Relaxed structures from a DFT study of these cases:
- an O vacancy near the interface of amorphous Al2O3 on amorphous In3GaZn2O8
- an O vacancy with added H near the interface of amorphous Al2O3 on amorphous In3GaZn2O8

They can include metastable forms and reference structures, such as a clean host or a free molecule. Learned potentials proposed many of the starting structures, and made any amorphous part.

A periodic cell (Al52Ga10HIn30O157Zn20, charge +3), relaxed in r2SCAN:
270
Lattice="11 0 0 0 11 0 0 0 26.1985" pbc="T T T"
O 0.242 10.014 0.245
O 5.305 7.059 0.294
O 7.474 9.438 0.317
In 8.143 3.525 0.468
In 2.464 3.7 0.727
Zn 3.558 0.311 0.8
Zn 6.968 0.242 0.881
Ga 5.614 5.244 1.023
O 9.113 5.207 0.968
In 9.35 9.071 1.126
O 5.953 3.211 1.165
In 3.332 7.406 1.17
O 1.21 7.706 1.193
O 3.762 5.188 1.451
In 0.01 5.976 1.466
O 9.108 2.213 1.705
Zn 10.977 2.339 1.689
O 3.212 9.633 1.741
O 3.234 2.004 1.925
Zn 1.277 9.718 1.993
O 0.929 3.943 2.286
O 5.8 0.115 2.429
O 9.41 7.447 2.418
O 0.805 0.736 2.61
O 8.797 10.528 2.566
O 6.447 5.741 2.659
Zn 8.381 5.722 2.72
In 5.272 2.111 2.818
O 3.922 7.247 3.172
Ga 2.285 1.501 3.495
Zn 8.832 2.739 3.539
Zn 4.105 5.198 3.454
Ga 10.231 0.035 3.617
O 0.541 6.477 3.629
O 0.177 9.397 3.635
In 4.252 9.46 3.566
O 7.121 1.977 3.925
O 9.386 4.527 4.001
Ga 10.169 7.699 4.129
O 4.694 3.538 4.211
O 6.124 8.935 4.197
In 7.222 10.713 4.153
O 3.56 0.387 4.268
Zn 2.28 7.104 4.315
In 0.606 4.407 4.351
O 10.023 1.548 4.601
In 6.386 6.909 4.577
O 2.614 5.276 4.831
O 1.751 2.57 4.887
O 8.508 7.149 5.014
O 2.922 8.719 5.189
Zn 1.15 9.47 5.357
O 8.902 10.207 5.491
In 6.312 2.89 5.63
O 6.825 5.008 5.655
O 10.833 8.08 5.904
Zn 4.308 0.519 6.044
O 6.361 0.509 5.991
In 8.924 5.029 6.066
In 3.147 3.886 6.185
O 5.109 6.917 6.243
O 0.058 4.824 6.335
In 9.136 1.078 6.471
Zn 1.183 1.568 6.521
O 4.526 2.38 6.62
O 8.13 2.986 6.756
In 8.884 8.444 6.822
O 1.234 10.642 6.825
Zn 0.366 6.556 7.089
In 3.856 8.265 7.086
Zn 5.839 5.483 7.303
O 10.632 1.869 7.57
O 4.3 10.315 7.599
O 2.116 2.842 7.706
O 9.339 6.465 7.657
O 1.768 7.769 7.85
O 7.141 8.781 7.898
In 6.416 10.799 8.011
O 4.169 4.72 8.078
Ga 0.914 9.48 8.182
O 8.338 0.569 8.383
In 3.987 2.573 8.7
O 10.157 9.208 8.781
O 5.943 1.727 8.947
In 7.779 2.801 8.856
O 6.823 4.88 8.921
In 0.378 3.046 9.056
O 4.361 8.022 9.172
Zn 8.661 5.621 9.266
O 9.457 3.875 9.679
Zn 2.303 7.534 9.788
In 6.546 8.093 9.761
O 1.789 9.685 9.802
In 3.908 10.127 9.794
O 3.233 1.112 10
In 4.835 5.238 10.047
In 9.293 0.102 10.148
O 6.051 10.114 10.219
O 1.848 3.741 10.332
Ga 10.167 8.091 10.324
O 10.831 1.421 10.448
O 8.509 7.245 10.402
Zn 1.455 0.446 10.646
O 0.543 6.941 10.573
O 4.628 3.289 10.728
O 7.975 1.714 10.888
Zn 5.99 1.845 10.963
O 3.238 6.348 11.038
O 6.031 6.561 11.17
Ga 2.969 2.718 11.517
O 9.895 9.546 11.529
In 1.468 5.349 11.744
In 9.321 2.963 11.832
O 3.727 9.496 11.912
Zn 7.902 6.487 12.159
O 2.116 1.231 12.318
In 4.513 7.498 12.312
Zn 5.635 10.316 12.268
O 10.879 4.095 12.395
O 7.992 4.59 12.538
O 5.388 1.125 12.636
O 2.849 4.062 12.774
O 6.237 8.631 12.835
Ga 10.019 8.992 13.303
O 10.059 1.467 13.36
Ga 0.872 1.398 13.618
O 8.753 7.617 13.559
In 2.562 9.553 13.639
O 0.71 8.434 13.766
Al 7.235 4.167 14.04
O 1.097 5.722 13.981
O 3.443 7.618 14.02
O 5.543 3.698 14.057
Al 0.223 4.236 14.079
Ga 5.988 1.793 14.213
Zn 3.766 4.316 14.34
O 7.722 2.512 14.455
In 7.272 8.811 14.581
O 1.39 10.957 14.636
O 1.168 2.884 14.676
O 6.809 10.839 14.839
Al 0.859 7.115 14.945
O 9.508 9.96 14.854
In 9.118 1.137 15.235
O 9.913 4.477 15.217
O 7.348 5.6 15.183
Al 9.047 5.925 15.726
O 4.13 5.818 15.842
Al 3.707 7.683 15.825
O 3.183 9.428 15.778
O 5.204 1.537 15.928
O 10.259 7.243 15.852
O 5.755 7.709 15.916
Al 5.852 5.875 16.221
O 3.131 3.572 16.272
O 2.005 6.937 16.265
Al 9.869 8.955 16.31
Al 1.9 10.524 16.314
Al 1.43 2.64 16.413
Al 6.315 0.27 16.477
O 10.537 2.135 16.622
Al 2.56 5.276 16.718
O 8.148 8.646 16.68
O 2.202 1.159 16.893
Al 4.615 2.852 16.927
O 5.862 4.128 16.93
O 7.836 1.018 17.017
Al 10.194 3.825 17.032
O 0.375 9.679 16.993
O 0.929 4.356 17.074
O 8.886 5.017 17.335
Al 6.564 8.385 17.405
O 5.582 9.929 17.372
Al 7.283 4.482 17.871
O 6.7 6.264 17.923
O 4.002 7.778 17.909
Al 4.143 9.471 18.314
O 2.611 10.276 18.254
O 4.292 2.101 18.483
O 2.76 5.357 18.513
Al 2.641 1.169 18.709
Al 7.842 1.546 18.706
Al 0.902 9.585 18.732
O 1.525 2.561 18.865
O 10.265 3.463 18.94
O 7.612 3.273 19.018
Al 1.33 4.351 19.062
Al 2.915 7.016 19.061
O 6.438 0.592 19.236
O 6.789 8.505 19.189
O 1.469 7.978 19.317
O 10.174 8.985 19.309
Al 10.906 1.841 19.448
O 0.181 5.705 19.445
O 9.309 0.926 19.452
Al 7.239 6.871 19.541
O 0.706 0.17 19.568
Al 9.668 4.846 19.867
O 8.85 6.44 19.889
Al 10.751 7.373 19.903
Al 5.064 1.52 20.019
H 5.199 5.885 20.094
O 4.505 9.471 20.089
Al 9.455 10.326 20.236
Al 6.299 9.969 20.264
O 3.342 0.934 20.412
O 6.086 5.756 20.502
O 3.742 6.664 20.698
O 1.88 4.279 20.924
O 7.918 10.125 21.019
O 5.874 2.731 21.101
O 0.363 1.923 21.241
O 5.53 0.284 21.438
Al 0.834 0.204 21.461
O 1.986 9.86 21.533
Al 3.729 10.491 21.452
O 9.81 4.526 21.588
O 0.018 7.403 21.642
Al 5.906 4.356 21.674
Al 2.894 5.455 21.738
O 10.316 10.382 21.754
Al 4.791 7.617 21.894
O 6.241 8.556 21.885
Al 1.283 3.08 22.1
Al 6.48 1.528 22.415
O 4.251 4.483 22.397
Al 1.569 8.227 22.431
Al 0.031 5.758 22.543
Al 7.509 9.537 22.634
O 3.453 8.405 22.715
O 8.098 2.282 22.762
O 1.821 6.356 22.765
O 7.118 4.857 22.86
O 2.608 2.326 23.049
Al 8.787 4.116 23.003
O 0.596 4.089 23.348
O 3.903 10.917 23.298
O 0.868 0.38 23.441
O 5.048 6.687 23.514
O 8.905 8.896 23.496
Al 10.36 10.031 23.47
O 6.909 10.998 23.549
Al 3.984 3.22 23.632
O 5.492 2.315 23.729
O 9.642 5.868 23.681
Al 2.508 0.74 23.889
O 0.635 8.799 23.893
Al 6.435 5.816 24.221
Al 8.579 1.611 24.35
Al 4.016 7.951 24.337
Al 9.137 7.365 24.424
Al 5.312 10.82 24.387
O 9.746 0.324 24.644
O 9.322 3.362 24.625
O 7.43 7.13 24.847
O 5.274 9.112 24.847
Al 0.052 3.806 25.007
Al 0.443 0.557 25.447
O 3.888 3.312 25.374
O 2.664 7.916 25.385
O 6.351 4.612 25.494
O 2.258 0.481 25.568
Al 5.609 2.56 25.634
O 7.392 1.803 25.661
Al 0.882 8.357 25.667
O 10.15 7.712 25.801
O 5.125 0.753 25.877
O 0.436 2.295 25.9
Al 6.446 8.23 25.858
O 0.948 4.946 25.99

A periodic cell (Al52Ga10HIn30O157Zn20, charge +3), relaxed in r2SCAN:
270
Lattice="11 0 0 0 11 0 0 0 26.1985" pbc="T T T"
O 0.27 10.014 0.232
O 7.516 9.472 0.298
O 5.385 7.08 0.364
In 8.163 3.524 0.473
In 2.488 3.716 0.738
Zn 3.573 0.326 0.79
Zn 7.008 0.264 0.893
O 9.147 5.198 0.981
Ga 5.65 5.253 1.061
In 3.392 7.431 1.126
In 9.381 9.078 1.111
O 5.972 3.2 1.184
O 1.27 7.703 1.151
O 3.792 5.201 1.45
In 0.038 5.997 1.449
O 9.119 2.203 1.711
Zn 10.989 2.358 1.69
O 3.238 9.648 1.73
O 3.251 2.011 1.926
Zn 1.306 9.705 1.979
O 0.952 3.949 2.287
O 5.827 0.114 2.428
O 9.436 7.456 2.406
O 0.824 0.742 2.595
O 8.817 10.522 2.565
O 6.481 5.722 2.699
Zn 8.415 5.723 2.729
In 5.284 2.105 2.829
O 3.933 7.259 3.156
Ga 2.301 1.504 3.489
Zn 8.845 2.731 3.547
Zn 4.11 5.206 3.454
Ga 10.263 0.044 3.587
O 0.557 6.486 3.615
O 0.202 9.401 3.625
In 4.27 9.459 3.56
O 7.134 1.973 3.936
O 9.407 4.516 4.008
Ga 10.183 7.705 4.124
O 4.701 3.544 4.215
O 6.138 8.932 4.201
In 7.24 10.707 4.157
O 3.579 0.39 4.262
In 0.621 4.417 4.347
Zn 2.296 7.114 4.292
O 10.033 1.529 4.604
In 6.401 6.905 4.583
O 2.624 5.287 4.833
O 1.76 2.571 4.881
O 8.526 7.139 5.006
O 2.936 8.721 5.188
Zn 1.163 9.469 5.356
O 8.896 10.188 5.511
In 6.321 2.891 5.634
O 6.839 5.006 5.67
O 10.844 8.08 5.9
Zn 4.319 0.512 6.043
O 6.367 0.502 5.995
In 8.938 5.019 6.069
In 3.156 3.881 6.175
O 5.12 6.918 6.249
O 0.072 4.824 6.335
In 9.141 1.061 6.473
Zn 1.186 1.565 6.51
O 4.533 2.376 6.618
O 8.14 2.974 6.758
In 8.888 8.433 6.823
O 1.237 10.639 6.827
Zn 0.379 6.555 7.084
In 3.86 8.262 7.087
Zn 5.843 5.48 7.308
O 10.637 1.864 7.562
O 4.303 10.311 7.604
O 2.121 2.838 7.698
O 9.348 6.459 7.659
O 1.773 7.768 7.852
O 7.148 8.77 7.912
In 6.421 10.788 8.011
O 4.17 4.716 8.077
Ga 0.914 9.476 8.182
O 8.34 0.564 8.39
In 3.988 2.568 8.694
O 10.159 9.201 8.789
O 5.94 1.716 8.946
In 7.776 2.79 8.853
O 6.823 4.867 8.926
In 0.378 3.038 9.046
O 4.359 8.019 9.179
Zn 8.657 5.615 9.262
O 9.455 3.867 9.677
Zn 2.304 7.532 9.791
In 6.543 8.089 9.773
O 1.791 9.681 9.803
In 3.91 10.126 9.8
O 3.228 1.112 10
In 4.832 5.231 10.046
In 9.283 0.093 10.16
O 6.05 10.111 10.231
O 1.838 3.731 10.331
Ga 10.163 8.08 10.325
O 10.823 1.414 10.444
O 8.507 7.23 10.411
Zn 1.447 0.439 10.638
O 0.545 6.94 10.581
O 4.624 3.283 10.725
O 7.965 1.708 10.892
Zn 5.982 1.831 10.96
O 3.234 6.338 11.042
O 6.023 6.551 11.173
Ga 2.966 2.702 11.507
O 9.872 9.526 11.539
In 1.464 5.337 11.741
In 9.313 2.969 11.815
O 3.72 9.491 11.919
Zn 7.886 6.47 12.162
O 2.107 1.218 12.313
In 4.502 7.492 12.315
Zn 5.632 10.307 12.289
O 10.856 4.113 12.394
O 5.359 1.121 12.63
O 7.974 4.574 12.553
O 2.83 4.04 12.772
O 6.239 8.612 12.83
O 10.046 1.461 13.337
Ga 9.99 8.966 13.309
Ga 0.859 1.394 13.604
O 8.737 7.576 13.59
In 2.544 9.548 13.641
O 0.686 8.428 13.78
O 1.099 5.711 13.998
O 3.441 7.624 14.028
O 5.518 3.688 14.06
Al 0.198 4.24 14.078
Al 7.211 4.151 14.05
Ga 5.945 1.795 14.209
Zn 3.741 4.313 14.338
O 7.687 2.493 14.472
In 7.239 8.773 14.598
O 1.376 10.963 14.637
O 1.131 2.878 14.67
O 6.749 10.807 14.798
O 9.473 9.946 14.854
Al 0.835 7.106 14.954
In 9.112 1.126 15.202
O 9.889 4.482 15.215
O 7.301 5.582 15.201
Al 9.008 5.921 15.713
O 4.095 5.804 15.827
Al 3.685 7.687 15.84
O 3.169 9.439 15.776
O 5.165 1.524 15.937
O 10.239 7.224 15.868
O 5.745 7.688 15.943
Al 5.801 5.863 16.237
O 3.092 3.555 16.271
O 1.985 6.94 16.267
Al 9.848 8.941 16.312
Al 1.879 10.527 16.317
Al 6.27 0.235 16.428
Al 1.387 2.637 16.405
O 10.49 2.13 16.611
Al 2.526 5.269 16.7
O 8.131 8.614 16.686
O 2.127 1.161 16.935
O 7.806 0.97 16.973
Al 4.553 2.818 16.958
Al 10.155 3.815 17.04
O 5.814 4.098 16.959
O 0.349 9.679 16.986
O 0.891 4.341 17.087
O 8.809 4.962 17.313
Al 6.56 8.358 17.449
O 5.589 9.914 17.365
Al 7.221 4.522 17.877
O 4.001 7.79 17.895
O 6.622 6.237 18.001
O 2.599 10.26 18.239
Al 4.143 9.484 18.301
O 4.213 2.072 18.524
O 2.778 5.35 18.478
Al 7.834 1.392 18.652
Al 0.902 9.579 18.715
Al 2.529 1.13 18.77
O 1.458 2.593 18.905
O 10.066 3.417 18.941
O 7.438 3.183 19.027
Al 1.403 4.372 19.084
Al 2.949 7.001 19.065
O 1.463 7.952 19.236
O 6.809 8.517 19.221
O 6.399 0.602 19.255
O 10.188 8.973 19.319
O 9.302 0.87 19.428
O 0.188 5.669 19.413
O 0.746 0.207 19.528
Al 10.856 1.862 19.467
Al 7.138 6.858 19.666
O 8.786 6.367 19.841
H 6.826 3.114 19.851
Al 9.7 4.861 19.903
Al 10.812 7.36 19.866
Al 4.975 1.493 20.061
O 4.519 9.536 20.053
Al 6.289 9.964 20.316
Al 9.446 10.285 20.253
O 3.27 0.89 20.484
O 3.59 6.694 20.71
O 1.859 4.29 20.943
O 6.053 6.108 20.86
O 5.921 2.902 20.998
O 7.917 10.171 21.044
O 0.339 1.92 21.249
Al 0.869 0.204 21.441
O 5.53 0.397 21.461
O 1.951 9.796 21.493
Al 3.704 10.358 21.499
O 9.823 4.523 21.611
O 0.061 7.352 21.603
Al 5.856 4.556 21.708
O 10.342 10.386 21.733
Al 2.86 5.484 21.754
Al 4.952 7.435 21.779
O 6.19 8.693 21.911
Al 1.277 3.071 22.109
Al 6.497 1.594 22.421
O 4.207 4.511 22.424
Al 1.614 8.191 22.405
Al 0.049 5.752 22.574
O 3.564 8.413 22.581
O 8.123 2.298 22.741
Al 7.516 9.578 22.662
O 1.823 6.358 22.847
O 7.115 4.82 22.943
Al 8.788 4.128 23.026
O 2.616 2.337 23.058
O 3.907 10.887 23.313
O 0.907 0.365 23.405
O 0.602 4.08 23.361
Al 10.401 10.035 23.448
O 5.096 6.688 23.537
O 8.926 8.911 23.488
O 6.943 0.057 23.565
Al 3.975 3.251 23.649
O 5.494 2.359 23.708
O 9.653 5.877 23.691
Al 2.53 0.75 23.887
O 0.66 8.785 23.861
Al 4.066 8.014 24.228
Al 8.579 1.597 24.334
Al 6.466 5.827 24.275
Al 9.164 7.383 24.424
Al 5.338 10.836 24.385
O 9.78 0.332 24.621
O 9.328 3.36 24.632
O 5.326 9.127 24.839
O 7.469 7.145 24.873
Al 0.059 3.803 25.018
O 2.736 7.974 25.328
O 3.905 3.325 25.388
Al 0.456 0.564 25.453
O 6.379 4.623 25.547
O 2.266 0.503 25.564
Al 5.623 2.578 25.645
Al 0.934 8.361 25.632
O 7.405 1.813 25.657
O 10.194 7.717 25.793
O 5.132 0.776 25.865
O 0.437 2.295 25.908
Al 6.48 8.252 25.869
O 0.967 4.944 25.99

A periodic cell (Al52Ga10HIn30O157Zn20, charge +3), relaxed in r2SCAN:
270
Lattice="11 0 0 0 11 0 0 0 26.1985" pbc="T T T"
O 7.539 9.499 0.32
O 0.316 10.061 0.252
O 5.402 7.114 0.377
In 8.198 3.541 0.482
In 2.519 3.738 0.723
Zn 3.614 0.342 0.781
Zn 6.986 0.29 0.862
O 9.172 5.218 1.018
Ga 5.68 5.282 1.063
In 9.401 9.116 1.15
O 5.997 3.228 1.185
In 3.408 7.449 1.158
O 1.284 7.73 1.184
O 3.82 5.218 1.462
In 0.062 6.016 1.472
O 9.153 2.229 1.734
Zn 0.023 2.381 1.698
O 3.264 9.679 1.751
O 3.289 2.032 1.922
Zn 1.329 9.74 2.001
O 0.987 3.974 2.301
O 5.857 0.137 2.434
O 9.452 7.479 2.44
O 0.856 0.771 2.626
O 8.854 10.543 2.611
O 6.493 5.741 2.721
In 5.321 2.132 2.834
Zn 8.431 5.744 2.756
O 3.965 7.274 3.182
Ga 2.35 1.528 3.489
Zn 4.134 5.21 3.466
Ga 10.303 0.073 3.62
Zn 8.875 2.74 3.569
O 0.585 6.508 3.644
In 4.294 9.49 3.575
O 0.232 9.424 3.654
O 7.153 1.992 3.967
O 9.424 4.53 4.039
O 4.712 3.544 4.245
Ga 10.203 7.724 4.15
O 6.152 8.966 4.248
In 7.268 10.728 4.171
O 3.64 0.436 4.287
Zn 2.332 7.127 4.324
In 0.64 4.443 4.365
In 6.411 6.93 4.612
O 10.031 1.534 4.656
O 1.778 2.588 4.874
O 2.655 5.297 4.862
O 8.537 7.148 5.036
O 2.977 8.748 5.198
Zn 1.189 9.466 5.382
O 8.896 10.186 5.551
In 6.341 2.911 5.668
O 6.843 5.023 5.699
O 10.858 8.09 5.922
Zn 4.361 0.546 6.081
O 6.443 0.549 6.065
In 8.95 5.037 6.093
In 3.171 3.853 6.176
O 5.157 6.96 6.307
O 0.09 4.838 6.363
In 9.061 1.058 6.508
Zn 1.175 1.542 6.45
O 4.569 2.396 6.689
O 8.141 3.003 6.832
O 1.345 10.64 6.843
In 8.898 8.447 6.853
Zn 0.409 6.575 7.108
In 3.894 8.326 7.11
Zn 5.83 5.479 7.33
O 10.641 1.775 7.524
O 2.109 2.803 7.678
O 9.359 6.47 7.689
O 4.337 10.368 7.662
O 1.821 7.808 7.837
O 7.172 8.816 7.966
O 4.158 4.712 8.126
In 6.431 10.835 8.095
Ga 0.94 9.505 8.198
O 8.334 0.622 8.504
In 3.924 2.58 8.769
O 10.175 9.212 8.757
In 7.746 2.793 8.935
In 0.338 2.94 9.001
O 6.823 4.855 8.954
O 5.885 1.762 9.083
O 4.378 8.086 9.224
Zn 8.66 5.602 9.268
O 9.483 3.862 9.714
Zn 2.39 7.609 9.776
In 6.565 8.129 9.819
O 1.818 9.692 9.83
In 3.954 10.181 9.883
O 3.2 1.131 10.113
In 4.868 5.204 10.06
In 9.198 0.127 10.331
O 1.856 3.582 10.271
Ga 10.145 8.074 10.251
O 6.11 10.149 10.301
O 0.562 6.946 10.381
O 8.509 7.202 10.435
O 10.806 1.385 10.453
Zn 1.412 0.406 10.704
O 4.534 3.337 10.905
O 7.943 1.776 11.011
O 3.242 6.31 11.034
Zn 5.945 1.908 11.11
O 6.015 6.547 11.155
In 1.433 5.293 11.358
Ga 2.907 2.629 11.618
O 9.852 9.424 11.574
In 9.332 3.1 11.885
O 3.778 9.476 11.943
Zn 7.816 6.425 12.163
In 4.551 7.502 12.323
O 2.003 1.185 12.418
O 10.872 4.404 12.371
O 7.799 4.504 12.45
Zn 5.767 10.361 12.405
O 5.147 1.151 12.691
O 6.36 8.558 12.769
O 2.396 3.973 12.915
O 9.993 1.48 13.268
Ga 10.03 8.705 13.296
O 0.743 8.104 13.623
In 2.515 9.461 13.583
Ga 0.759 1.283 13.743
O 8.767 7.304 13.703
Al 7.006 4.115 13.962
Al 0.633 4.208 13.951
O 3.429 7.542 13.992
O 5.322 3.619 14.12
Ga 5.871 1.654 14.32
Zn 3.638 4.464 14.286
O 6.881 10.892 14.32
O 7.565 2.528 14.448
In 7.207 8.83 14.614
O 1.227 10.751 14.601
O 9.488 9.781 14.731
O 10.018 4.654 14.776
O 1.551 5.439 14.811
In 8.753 0.871 14.855
O 0.927 2.721 14.906
O 7.19 5.584 14.983
Al 0.948 7.074 15.071
Al 8.988 6.071 15.22
O 3.245 9.486 15.633
O 4.083 5.838 15.834
O 10.317 7.238 15.805
Al 3.766 7.73 15.807
O 5.722 7.723 15.802
O 5.346 1.509 16.158
Al 5.815 5.864 16.16
O 3.127 3.595 16.326
Al 9.865 8.905 16.286
Al 1.912 10.463 16.26
Al 10.095 3.946 16.398
O 2.064 7.212 16.409
O 9.831 2.234 16.644
Al 1.588 2.713 16.597
Al 2.405 5.371 16.555
O 8.142 8.55 16.601
O 7.925 0.459 16.859
O 2.099 1.094 16.868
O 8.835 5.041 16.92
Al 4.659 2.947 16.975
O 5.899 4.211 17.035
O 0.349 9.694 16.977
O 0.725 4.291 17.054
Al 6.217 0.375 17.244
O 5.557 9.767 17.321
Al 6.581 8.265 17.396
O 6.607 6.407 17.778
Al 8.762 1.593 17.867
Al 7.434 4.636 17.877
O 4.107 7.71 17.941
O 2.69 10.228 18.164
O 2.493 5.377 18.407
Al 4.188 9.386 18.375
O 4.239 2.147 18.497
O 7.685 2.898 18.468
Al 2.627 1.108 18.719
O 1.535 2.586 18.713
Al 0.973 9.627 18.672
O 6.225 0.478 19.04
Al 1.051 4.4 18.97
Al 2.949 6.945 19.007
O 1.576 8.036 19.237
O 6.882 8.442 19.225
O 9.519 0.878 19.271
O 10.348 3.46 19.257
O 10.829 5.886 19.348
O 10.261 9.009 19.342
H 7.324 2.754 19.36
O 0.921 0.213 19.548
Al 0.05 1.862 19.546
O 7.95 5.291 19.544
Al 6.874 6.715 19.536
Al 0.041 7.509 19.92
Al 5.068 1.537 19.993
Al 9.578 4.82 19.975
O 4.552 9.446 20.122
Al 9.484 10.35 20.207
Al 6.328 9.953 20.266
O 3.375 0.891 20.422
O 3.516 6.731 20.691
O 6.024 2.907 20.928
O 1.703 4.376 20.906
O 5.919 6.188 20.894
O 7.953 10.217 20.981
O 0.478 1.893 21.282
O 5.637 0.429 21.39
Al 0.945 0.179 21.474
O 2.036 9.808 21.539
Al 3.78 10.421 21.475
Al 5.894 4.559 21.627
O 0.131 7.404 21.645
O 9.77 4.725 21.683
Al 2.833 5.487 21.698
O 10.375 10.431 21.712
Al 4.924 7.494 21.794
O 6.213 8.736 21.947
Al 1.31 3.122 22.12
O 4.21 4.505 22.329
Al 6.548 1.67 22.35
Al 1.698 8.198 22.477
Al 0.075 5.785 22.621
Al 7.557 9.628 22.62
O 8.177 2.35 22.74
O 3.574 8.399 22.661
O 7.122 4.864 22.913
O 1.854 6.339 22.881
O 2.65 2.374 23.053
Al 8.788 4.171 23.072
O 3.978 10.946 23.272
O 0.958 0.362 23.427
O 0.575 4.075 23.37
Al 10.433 10.055 23.438
O 7.013 0.112 23.549
O 8.955 8.942 23.465
Al 4.022 3.295 23.613
O 5.104 6.691 23.573
O 5.543 2.404 23.675
O 9.718 5.927 23.791
Al 2.587 0.781 23.878
O 0.686 8.804 23.89
Al 8.576 1.589 24.323
Al 6.49 5.853 24.264
Al 4.106 8.006 24.291
Al 5.397 10.868 24.357
Al 9.185 7.44 24.456
O 9.815 0.358 24.608
O 9.326 3.39 24.67
O 7.489 7.176 24.881
O 5.351 9.169 24.854
Al 0.061 3.829 25.038
Al 0.501 0.589 25.438
O 3.945 3.37 25.36
O 2.757 8.003 25.372
O 6.421 4.651 25.547
O 2.318 0.543 25.556
Al 5.656 2.621 25.626
O 7.428 1.833 25.664
Al 0.953 8.403 25.667
O 5.164 0.808 25.841
O 10.2 7.79 25.832
O 0.466 2.317 25.916
Al 6.505 8.282 25.877
O 0.987 4.965 26.003
